Relaxed surfaces of BiIn2Te3 (Immm)

Miller indices refer to the conventional cell with roughly a = 4.5 Å, b = 6.4 Å, c = 13.6 Å. A slab's termination, or an adsorbate's site, needn't be the most stable one. Unless it was free, the lattice is the bulk crystal's, which may come from another functional.

A (001) slab (2 Bi, 4 In and 6 Te atoms), relaxed in r2SCAN:
12
Lattice="4.464 0 0 0 6.3465 0 0 0 25.7738" pbc="T T F"
Te 0 3.173 7.17
In 0 0 7.389
Bi 2.232 3.173 9.265
Te 2.232 0 9.541
Te 0 3.173 11.681
In 0 0 11.869
In 2.232 3.173 13.905
Te 2.232 0 14.093
Te 0 3.173 16.233
Bi 0 0 16.508
In 2.232 3.173 18.385
Te 2.232 0 18.604

A (010) slab (5 Bi, 10 In and 15 Te atoms), relaxed in r2SCAN:
30
Lattice="4.464 0 0 0 13.6091 0 0 0 27.153" pbc="T T F"
Te 2.232 2.239 7.247
Te 2.232 6.805 7.216
Te 2.232 11.371 7.247
Bi 0 0 7.326
In 0 4.531 7.362
In 0 9.078 7.362
Bi 2.232 6.805 10.24
In 2.232 2.26 10.339
In 2.232 11.349 10.339
Te 0 0 10.356
Te 0 4.51 10.414
Te 0 9.1 10.414
Bi 0 0 13.577
Te 2.232 2.25 13.577
In 0 4.596 13.577
Te 2.232 6.805 13.577
In 0 9.013 13.577
Te 2.232 11.359 13.577
Te 0 4.51 16.739
Te 0 9.1 16.739
Te 0 0 16.797
In 2.232 2.26 16.814
In 2.232 11.349 16.814
Bi 2.232 6.805 16.913
Bi 0 0 19.827
In 0 4.531 19.791
In 0 9.078 19.791
Te 2.232 2.239 19.906
Te 2.232 6.805 19.937
Te 2.232 11.371 19.906

A (105) slab (5 Bi, 10 In and 15 Te atoms), relaxed in r2SCAN:
30
Lattice="6.3465 0 0 -3.1733 13.0708 0 0 0 25.2817" pbc="T T F"
Te 3.173 2.391 7.241
In 0 2.435 7.371
Te 0 5.468 7.973
Bi 3.173 5.401 8.212
Te 3.173 8.52 8.685
In 0 8.466 8.939
Te 0 11.62 9.534
In 3.173 11.571 9.615
Bi 3.173 1.55 10.098
Te 0 1.632 10.37
In 0 4.701 10.932
Te 3.173 4.729 11.091
In 3.173 7.843 11.714
Te 0 7.783 11.916
Bi 0 10.896 12.641
Te 3.173 10.896 12.641
Te 3.173 0.938 13.366
In 0 0.878 13.568
Te 0 3.993 14.19
In 3.173 4.021 14.35
Te 3.173 7.089 14.912
Bi 0 7.172 15.184
Te 0 10.172 15.748
In 3.173 10.221 15.667
In 3.173 0.256 16.343
Te 0 0.201 16.596
Bi 0 3.32 17.07
Te 3.173 3.253 17.308
In 3.173 6.286 17.911
Te 0 6.331 18.041

A (103) slab (5 Bi, 10 In and 15 Te atoms), relaxed in r2SCAN:
30
Lattice="6.3465 0 0 -3.1733 9.5466 0 0 0 27.2172" pbc="T T F"
Te 3.173 0.024 7.141
Te 0 3.189 7.156
Te 3.173 6.359 7.22
Bi 0 0.161 7.419
In 3.173 3.22 7.379
In 0 6.442 7.354
In 3.173 0.033 10.268
In 0 3.271 10.333
Bi 3.173 6.376 10.32
Te 0 0.059 10.391
Te 3.173 3.225 10.445
Te 0 6.41 10.43
Te 3.173 6.459 13.541
In 0 0.124 13.649
Te 0 3.285 13.609
Bi 3.173 3.285 13.609
In 0 6.445 13.568
Te 3.173 0.11 13.676
Te 0 0.159 16.787
Te 3.173 3.344 16.772
Te 0 6.51 16.826
Bi 3.173 0.193 16.897
In 0 3.299 16.884
In 3.173 6.536 16.949
In 3.173 3.349 19.838
Bi 0 6.408 19.798
In 0 0.127 19.863
Te 3.173 0.21 19.997
Te 0 3.38 20.061
Te 3.173 6.545 20.076
